Relaxed structures from a DFT study of these cases, among others:
- the etch reaction SnF4(s) + 2 HCl(g) → SnF2Cl2(g) + 2 HF(g) of bulk SnF4 (I4/mmm)
- the reaction SnCl* + F* + HCl(g) → SnCl2* + HF(g) at a top Sn atom (originally bonded to 6 F) on SnF4(001)
- the reaction Sn* + 4 F* + 2 SiCl4(g) → Sn vacancy + SnF2Cl2(g) + 2 SiFCl3(g) at a top Sn atom (originally bonded to 6 F) on SnF4(001)
- a top Sn atom (originally bonded to 6 F) carrying 1 Cl (the surface has 1 F fewer) on SnF4(001)
- the reaction SnCl* + F* + SiCl4(g) → SnCl2* + SiFCl3(g) at a top Sn atom (originally bonded to 6 F) on SnF4(001)
- a top Sn atom (originally bonded to 6 F) carrying 2 Cl (the surface has 2 F fewer) on SnF4(001)
- the reaction Sn* + 4 F* + 2 HCl(g) → Sn vacancy + SnF2Cl2(g) + 2 HF(g) at a top Sn atom (originally bonded to 6 F) on SnF4(001)
- the reaction SnCl2* + 2 F* → Sn vacancy + SnF2Cl2(g) at a top Sn atom (originally bonded to 6 F) on SnF4(001)

They can include metastable forms and reference structures, such as a clean host or a free molecule. Learned potentials proposed many of the starting structures, and made any amorphous part.

A slab (2 Cl, 118 F and 30 Sn atoms), relaxed in r2SCAN+rVV10 with the first 40 atoms held:
150
Lattice="12.8433 0 0 0.0001 12.8432 0 0 0 30" pbc="T T F"
F 6.421 -0.001 6
F 2.568 1.284 6
F 11.558 2.568 6
F 7.705 3.852 6
F 3.853 5.136 6
F 0 6.421 6
F 8.99 7.705 6
F 5.137 8.99 6
F 1.284 10.274 6
F 10.274 11.558 6
Sn 6.421 -0.001 7.871
F 4.495 0.642 7.851
F 10.916 0.641 7.852
Sn 2.568 1.284 7.872
F 0.641 1.926 7.852
F 7.064 1.926 7.851
Sn 11.558 2.568 7.872
F 3.21 3.21 7.852
F 9.632 3.211 7.852
Sn 7.705 3.852 7.872
F 5.779 4.495 7.852
F 12.201 4.494 7.852
Sn 3.852 5.137 7.872
F 1.926 5.779 7.852
F 8.348 5.779 7.852
Sn -0.001 6.421 7.871
F 4.495 7.063 7.851
F 10.916 7.063 7.852
Sn 8.99 7.705 7.872
F 0.642 8.347 7.852
F 7.063 8.348 7.852
Sn 5.137 8.989 7.872
F 3.21 9.632 7.852
F 9.633 9.632 7.852
Sn 1.284 10.274 7.872
F 5.779 10.916 7.852
F 12.201 10.916 7.852
Sn 10.274 11.558 7.872
F 1.927 12.2 7.852
F 8.348 12.2 7.852
F 6.418 0 9.76
F 2.568 1.281 9.762
F 5.143 2.549 9.811
F 11.551 2.562 9.761
F 7.7 3.846 9.761
F 1.282 3.864 9.794
F 3.858 5.134 9.761
F 10.265 5.131 9.809
F 6.428 6.425 9.814
F 12.837 6.425 9.761
F 2.569 7.697 9.803
F 8.994 7.712 9.761
F 5.143 8.995 9.76
F 11.559 9.007 9.801
F 1.285 10.275 9.763
F 3.869 11.573 9.809
F 10.276 11.558 9.761
F 12.831 12.824 9.791
F 8.976 1.271 9.865
F 7.71 10.287 9.869
F 0.604 1.942 11.649
Sn 0.001 0.004 11.679
F 10.905 0.61 11.725
Sn 5.135 2.573 11.699
F 3.208 3.217 11.674
F 9.622 3.213 11.706
Sn 1.28 3.855 11.684
F 5.79 4.494 11.686
F 12.197 4.498 11.69
Sn 10.271 5.133 11.7
F 1.927 5.779 11.691
F 8.348 5.78 11.711
Sn 6.422 6.423 11.705
F 4.499 7.065 11.699
F 10.904 7.062 11.68
Sn 2.571 7.705 11.694
F 0.643 8.342 11.683
F 7.061 8.347 11.71
Sn 11.559 8.983 11.688
F 3.256 9.614 11.662
F 9.645 9.658 11.731
F 5.792 10.948 11.748
F 12.186 10.92 11.749
Sn 3.854 11.553 11.697
F 1.926 12.196 11.676
F 4.519 0.633 11.755
Sn 8.987 1.282 11.756
F 7.048 1.893 11.756
Sn 7.708 10.273 11.76
F 8.33 12.206 11.773
F 2.454 1.34 13.539
F 0.011 0.038 13.565
F 9.018 1.34 13.643
F 5.122 2.612 13.585
F 11.54 2.578 13.647
F 1.274 3.861 13.574
F 3.862 5.144 13.63
F 10.272 5.138 13.591
F 6.42 6.424 13.596
F 12.835 6.413 13.625
F 2.583 7.692 13.583
F 11.554 8.94 13.575
F 1.428 10.201 13.552
F 7.696 10.204 13.646
F 3.846 11.529 13.584
F 7.683 3.846 13.671
F 8.996 7.716 13.671
F 5.148 9.005 13.7
F 10.053 11.623 13.824
F 6.665 12.746 13.995
F 4.406 0.664 15.233
F 12.279 10.878 15.159
Sn 2.507 1.3 15.429
Sn 1.327 10.258 15.441
F 1.917 12.201 15.448
Sn 11.527 2.582 15.537
F 3.196 3.21 15.513
Sn 3.84 5.134 15.519
F 1.92 5.774 15.521
Sn 0.002 6.422 15.515
F 0.661 8.34 15.514
F 11.04 0.617 15.604
F 0.619 1.985 15.561
F 9.595 3.181 15.572
Sn 7.682 3.862 15.561
F 5.772 4.533 15.587
F 12.183 4.503 15.553
F 8.349 5.778 15.552
F 10.92 7.041 15.565
F 4.492 7.055 15.563
Sn 9.005 7.7 15.56
F 7.091 8.368 15.603
Sn 5.157 8.974 15.588
F 3.228 9.603 15.629
F 6.941 1.983 15.658
F 9.723 9.596 15.651
F 5.703 10.921 15.71
Sn 10.439 11.508 15.673
Sn 6.244 0.058 15.834
Cl 8.419 12.251 16.81
F 2.572 1.238 17.301
F 1.182 10.34 17.306
F 11.517 2.603 17.41
F 7.721 3.885 17.435
F 3.808 5.109 17.392
F 0.029 6.432 17.387
F 8.991 7.66 17.433
F 11.078 11.309 17.437
F 5.16 8.903 17.461
Cl 5.541 0.306 17.991

A slab (2 Cl, 118 F and 30 Sn atoms), relaxed in r2SCAN+rVV10 with the first 40 atoms held:
150
Lattice="12.8433 0 0 0.0001 12.8432 0 0 0 30" pbc="T T F"
F 6.421 -0.001 6
F 2.568 1.284 6
F 11.558 2.568 6
F 7.705 3.852 6
F 3.853 5.136 6
F 0 6.421 6
F 8.99 7.705 6
F 5.137 8.99 6
F 1.284 10.274 6
F 10.274 11.558 6
Sn 6.421 -0.001 7.871
F 4.495 0.642 7.851
F 10.916 0.641 7.852
Sn 2.568 1.284 7.872
F 0.641 1.926 7.852
F 7.064 1.926 7.851
Sn 11.558 2.568 7.872
F 3.21 3.21 7.852
F 9.632 3.211 7.852
Sn 7.705 3.852 7.872
F 5.779 4.495 7.852
F 12.201 4.494 7.852
Sn 3.852 5.137 7.872
F 1.926 5.779 7.852
F 8.348 5.779 7.852
Sn -0.001 6.421 7.871
F 4.495 7.063 7.851
F 10.916 7.063 7.852
Sn 8.99 7.705 7.872
F 0.642 8.347 7.852
F 7.063 8.348 7.852
Sn 5.137 8.989 7.872
F 3.21 9.632 7.852
F 9.633 9.632 7.852
Sn 1.284 10.274 7.872
F 5.779 10.916 7.852
F 12.201 10.916 7.852
Sn 10.274 11.558 7.872
F 1.927 12.2 7.852
F 8.348 12.2 7.852
F 6.418 0 9.761
F 2.568 1.282 9.762
F 5.142 2.55 9.811
F 11.551 2.562 9.761
F 7.7 3.846 9.761
F 1.283 3.863 9.796
F 3.858 5.134 9.761
F 10.266 5.131 9.811
F 6.429 6.426 9.813
F 12.838 6.425 9.761
F 2.571 7.697 9.802
F 8.994 7.712 9.761
F 5.144 8.996 9.76
F 11.559 9.007 9.8
F 1.285 10.276 9.762
F 3.869 11.574 9.807
F 10.276 11.558 9.761
F 12.832 12.825 9.793
F 8.978 1.272 9.866
F 7.712 10.287 9.867
Sn 0 0.005 11.681
F 10.906 0.612 11.725
F 0.603 1.943 11.652
Sn 5.136 2.573 11.699
F 3.209 3.218 11.678
F 9.623 3.213 11.706
Sn 1.281 3.855 11.687
F 5.792 4.495 11.687
F 12.198 4.495 11.693
Sn 10.272 5.134 11.702
F 1.926 5.779 11.692
F 8.347 5.778 11.711
Sn 6.424 6.423 11.704
F 4.499 7.063 11.697
F 10.907 7.062 11.68
Sn 2.573 7.704 11.693
F 0.645 8.342 11.68
F 7.063 8.347 11.711
Sn 11.561 8.983 11.688
F 3.256 9.614 11.66
F 9.647 9.658 11.733
F 5.793 10.949 11.748
F 12.187 10.921 11.748
Sn 3.854 11.553 11.695
F 1.926 12.199 11.677
F 4.52 0.634 11.756
Sn 8.988 1.283 11.758
F 7.049 1.894 11.754
Sn 7.71 10.274 11.758
F 8.33 12.206 11.773
F 2.453 1.344 13.538
F 0.007 0.041 13.567
F 9.019 1.343 13.645
F 5.128 2.614 13.586
F 1.272 3.861 13.576
F 3.859 5.146 13.629
F 10.272 5.136 13.592
F 6.421 6.422 13.595
F 12.835 6.412 13.628
F 2.582 7.691 13.583
F 11.562 8.942 13.574
F 1.429 10.204 13.553
F 7.697 10.209 13.645
F 3.846 11.53 13.582
F 11.532 2.577 13.663
F 7.689 3.838 13.68
F 9.001 7.711 13.662
F 5.143 8.998 13.688
F 10.061 11.63 13.824
F 6.668 12.762 13.986
F 4.412 0.681 15.227
F 12.288 10.891 15.164
Sn 2.509 1.303 15.428
Sn 1.332 10.259 15.442
F 1.931 12.2 15.446
F 3.188 3.216 15.514
Sn 3.841 5.136 15.519
F 1.923 5.779 15.525
F 8.343 5.785 15.548
Sn 0.004 6.424 15.518
F 0.653 8.346 15.515
F 11.008 0.625 15.63
F 0.613 1.969 15.563
Sn 11.527 2.584 15.552
F 9.597 3.19 15.597
Sn 7.684 3.865 15.57
F 5.766 4.517 15.58
F 12.191 4.503 15.559
F 10.917 7.027 15.57
F 4.506 7.052 15.565
Sn 9.008 7.701 15.551
F 7.096 8.378 15.584
Sn 5.159 8.975 15.577
F 3.224 9.583 15.626
F 9.755 9.583 15.629
F 6.973 1.973 15.686
F 5.674 10.93 15.676
Sn 10.442 11.506 15.674
Sn 6.244 0.057 15.826
Cl 8.388 12.161 16.808
F 2.578 1.246 17.301
F 1.195 10.346 17.307
F 11.531 2.614 17.426
F 7.709 3.921 17.443
F 3.81 5.119 17.392
F 0.032 6.444 17.39
F 8.983 7.678 17.425
F 11.076 11.304 17.439
F 5.181 8.923 17.451
Cl 5.535 0.289 17.984

A slab (2 Cl, 118 F and 30 Sn atoms), relaxed in r2SCAN+rVV10 with the first 40 atoms held:
150
Lattice="12.8433 0 0 0.0001 12.8432 0 0 0 30" pbc="T T F"
F 6.421 -0.001 6
F 2.568 1.284 6
F 11.558 2.568 6
F 7.705 3.852 6
F 3.853 5.136 6
F 0 6.421 6
F 8.99 7.705 6
F 5.137 8.99 6
F 1.284 10.274 6
F 10.274 11.558 6
Sn 6.421 -0.001 7.871
F 4.495 0.642 7.851
F 10.916 0.641 7.852
Sn 2.568 1.284 7.872
F 0.641 1.926 7.852
F 7.064 1.926 7.851
Sn 11.558 2.568 7.872
F 3.21 3.21 7.852
F 9.632 3.211 7.852
Sn 7.705 3.852 7.872
F 5.779 4.495 7.852
F 12.201 4.494 7.852
Sn 3.852 5.137 7.872
F 1.926 5.779 7.852
F 8.348 5.779 7.852
Sn -0.001 6.421 7.871
F 4.495 7.063 7.851
F 10.916 7.063 7.852
Sn 8.99 7.705 7.872
F 0.642 8.347 7.852
F 7.063 8.348 7.852
Sn 5.137 8.989 7.872
F 3.21 9.632 7.852
F 9.633 9.632 7.852
Sn 1.284 10.274 7.872
F 5.779 10.916 7.852
F 12.201 10.916 7.852
Sn 10.274 11.558 7.872
F 1.927 12.2 7.852
F 8.348 12.2 7.852
F -0.001 0 9.831
F 6.421 0 9.759
F 2.575 1.283 9.762
F 8.993 1.282 9.817
F 5.137 2.569 9.797
F 11.56 2.565 9.761
F 7.704 3.843 9.762
F 1.281 3.852 9.82
F 3.854 5.138 9.761
F 10.274 5.133 9.822
F 0 6.421 9.761
F 6.422 6.421 9.808
F 2.569 7.71 9.822
F 8.988 7.704 9.762
F 5.139 8.999 9.762
F 11.561 8.991 9.819
F 1.282 10.277 9.761
F 7.706 10.273 9.797
F 3.85 11.561 9.817
F 10.268 11.559 9.762
Sn 0 0 11.721
F 4.539 0.631 11.715
F 10.913 0.633 11.715
Sn 8.993 1.283 11.707
F 0.65 1.924 11.718
F 7.047 1.877 11.713
Sn 5.134 2.575 11.685
F 3.21 3.212 11.697
F 9.64 3.202 11.708
Sn 1.283 3.855 11.71
F 5.788 4.494 11.693
F 12.199 4.486 11.712
Sn 10.274 5.135 11.712
F 1.922 5.784 11.704
F 8.341 5.757 11.702
Sn 6.421 6.421 11.698
F 4.502 7.085 11.702
F 10.92 7.059 11.704
Sn 2.569 7.707 11.712
F 7.055 8.348 11.693
F 0.644 8.356 11.711
Sn 11.56 8.988 11.71
F 3.203 9.64 11.707
F 9.633 9.63 11.697
Sn 7.708 10.268 11.685
F 12.192 10.919 11.719
F 5.796 10.966 11.713
Sn 3.85 11.559 11.707
F 1.93 12.21 11.714
F 8.303 12.212 11.715
F 0 0 13.609
F 8.953 1.25 13.594
F 5.15 2.563 13.57
F 7.723 3.743 13.649
F 1.294 3.854 13.597
F 10.277 5.114 13.6
F 3.862 5.195 13.628
F 6.421 6.421 13.585
F 8.981 7.646 13.628
F 2.566 7.728 13.599
F 11.549 8.988 13.597
F 5.121 9.099 13.649
F 7.693 10.279 13.57
F 3.891 11.592 13.594
F 2.651 1.272 13.668
F 11.565 2.527 13.684
F 0 6.42 13.663
F 1.279 10.317 13.683
F 10.193 11.57 13.667
F 3.262 3.268 15.534
Sn 7.688 3.702 15.537
F 5.796 4.481 15.504
Sn 3.899 5.22 15.518
F 8.335 5.673 15.54
F 4.508 7.169 15.539
Sn 8.944 7.623 15.518
F 7.047 8.362 15.506
Sn 5.155 9.141 15.537
F 9.581 9.574 15.533
F 10.87 0.606 15.613
F 4.686 0.688 15.574
Sn 2.711 1.301 15.555
F 6.951 1.77 15.55
F 0.72 1.901 15.566
Sn 11.613 2.515 15.573
F 9.646 3.135 15.614
F 12.213 4.472 15.578
F 1.944 5.806 15.568
Sn 0 6.421 15.553
F 10.9 7.036 15.568
F 0.63 8.37 15.574
F 3.197 9.709 15.614
Sn 1.23 10.328 15.571
F 12.123 10.942 15.564
F 5.892 11.072 15.552
Sn 10.132 11.542 15.554
F 1.972 12.237 15.613
F 8.158 12.154 15.573
Sn 6.422 0.001 16.614
F 2.687 1.392 17.424
F 11.63 2.519 17.443
F 7.613 3.78 17.406
F 3.928 5.21 17.39
F 0 6.423 17.424
F 8.918 7.632 17.39
F 5.227 9.063 17.406
F 1.212 10.323 17.442
F 10.157 11.449 17.423
Cl 7.958 0.754 18.168
Cl 4.891 12.09 18.171

A slab (2 Cl, 118 F and 30 Sn atoms), relaxed in r2SCAN+rVV10 with the first 40 atoms held:
150
Lattice="12.8433 0 0 0.0001 12.8432 0 0 0 30" pbc="T T F"
F 6.421 -0.001 6
F 2.568 1.284 6
F 11.558 2.568 6
F 7.705 3.852 6
F 3.853 5.136 6
F 0 6.421 6
F 8.99 7.705 6
F 5.137 8.99 6
F 1.284 10.274 6
F 10.274 11.558 6
Sn 6.421 -0.001 7.871
F 4.495 0.642 7.851
F 10.916 0.641 7.852
Sn 2.568 1.284 7.872
F 0.641 1.926 7.852
F 7.064 1.926 7.851
Sn 11.558 2.568 7.872
F 3.21 3.21 7.852
F 9.632 3.211 7.852
Sn 7.705 3.852 7.872
F 5.779 4.495 7.852
F 12.201 4.494 7.852
Sn 3.852 5.137 7.872
F 1.926 5.779 7.852
F 8.348 5.779 7.852
Sn -0.001 6.421 7.871
F 4.495 7.063 7.851
F 10.916 7.063 7.852
Sn 8.99 7.705 7.872
F 0.642 8.347 7.852
F 7.063 8.348 7.852
Sn 5.137 8.989 7.872
F 3.21 9.632 7.852
F 9.633 9.632 7.852
Sn 1.284 10.274 7.872
F 5.779 10.916 7.852
F 12.201 10.916 7.852
Sn 10.274 11.558 7.872
F 1.927 12.2 7.852
F 8.348 12.2 7.852
F 0 -0.001 9.816
F 6.421 -0.001 9.762
F 2.562 1.285 9.76
F 8.995 1.288 9.815
F 5.133 2.573 9.814
F 11.559 2.568 9.762
F 1.273 3.854 9.818
F 7.707 3.859 9.76
F 3.852 5.137 9.762
F 10.276 5.148 9.819
F -0.001 6.421 9.762
F 6.422 6.421 9.816
F 2.567 7.694 9.819
F 8.99 7.705 9.762
F 5.135 8.983 9.76
F 11.57 8.988 9.819
F 1.283 10.273 9.762
F 7.71 10.269 9.815
F 3.848 11.554 9.815
F 10.281 11.556 9.76
Sn 0 -0.001 11.705
F 4.466 0.648 11.677
F 10.921 0.638 11.7
Sn 9.001 1.294 11.704
F 0.652 1.922 11.724
F 7.07 1.955 11.677
Sn 5.126 2.579 11.704
F 3.197 3.204 11.694
F 9.626 3.224 11.694
Sn 1.277 3.852 11.708
F 5.783 4.499 11.699
F 12.197 4.494 11.712
Sn 10.274 5.143 11.709
F 1.927 5.775 11.712
F 8.344 5.769 11.724
Sn 6.421 6.421 11.706
F 4.499 7.073 11.724
F 10.916 7.066 11.712
Sn 2.568 7.699 11.709
F 0.646 8.348 11.712
F 7.06 8.343 11.7
Sn 11.565 8.99 11.709
F 3.217 9.618 11.695
F 9.646 9.638 11.695
Sn 7.716 10.263 11.705
F 5.773 10.887 11.678
F 12.191 10.92 11.724
Sn 3.842 11.548 11.705
F 1.922 12.204 11.7
F 8.377 12.194 11.677
F -0.001 -0.001 13.595
F 9.06 1.323 13.591
F 5.097 2.637 13.59
F 1.288 3.846 13.598
F 10.268 5.133 13.598
F 6.421 6.421 13.595
F 2.575 7.709 13.599
F 11.555 8.995 13.598
F 7.746 10.204 13.592
F 3.784 11.52 13.591
Cl 6.423 -0.001 13.741
F 2.655 1.254 13.748
F 11.537 2.58 13.662
F 7.677 3.764 13.748
F 3.842 5.117 13.662
F 0.001 6.421 13.651
F 9 7.727 13.663
F 1.308 10.262 13.663
F 10.185 11.586 13.748
F 5.165 9.078 13.75
F 0.626 1.921 15.511
F 8.342 5.794 15.51
Sn 0 6.421 15.541
F 4.499 7.048 15.512
F 12.216 10.918 15.506
F 10.905 0.651 15.613
Sn 2.549 1.285 15.634
Sn 11.553 2.574 15.551
F 3.2 3.209 15.632
F 9.631 3.222 15.637
Sn 7.706 3.872 15.634
F 5.769 4.48 15.614
F 12.202 4.496 15.56
Sn 3.847 5.131 15.551
F 1.923 5.777 15.562
F 10.92 7.064 15.559
Sn 8.996 7.711 15.553
F 0.647 8.343 15.563
F 7.073 8.359 15.617
Sn 5.136 8.97 15.637
F 3.213 9.626 15.64
F 9.643 9.633 15.639
Sn 1.29 10.268 15.552
Sn 10.295 11.557 15.634
F 1.937 12.191 15.617
F 4.46 0.662 15.905
F 7.088 1.96 15.907
F 5.759 10.881 15.91
F 8.383 12.176 15.908
Sn 6.422 -0.001 16.009
F 11.599 2.576 17.424
F 3.844 5.176 17.424
F 12.84 6.419 17.413
F 9.002 7.661 17.425
F 1.235 10.265 17.425
F 2.375 1.334 17.5
F 7.751 4.051 17.5
F 5.09 8.791 17.502
F 10.476 11.515 17.499
Cl 6.42 0.004 18.266

A molecule (2 Cl, 2 F and 1 Sn atoms), relaxed in r2SCAN+rVV10:
5
pbc="F F F"
Sn 0.021 0.012 -0.023
F 1.055 1.594 0.067
F 0.41 -0.736 -1.717
Cl 0.703 -1.425 1.607
Cl -2.19 0.554 0.066
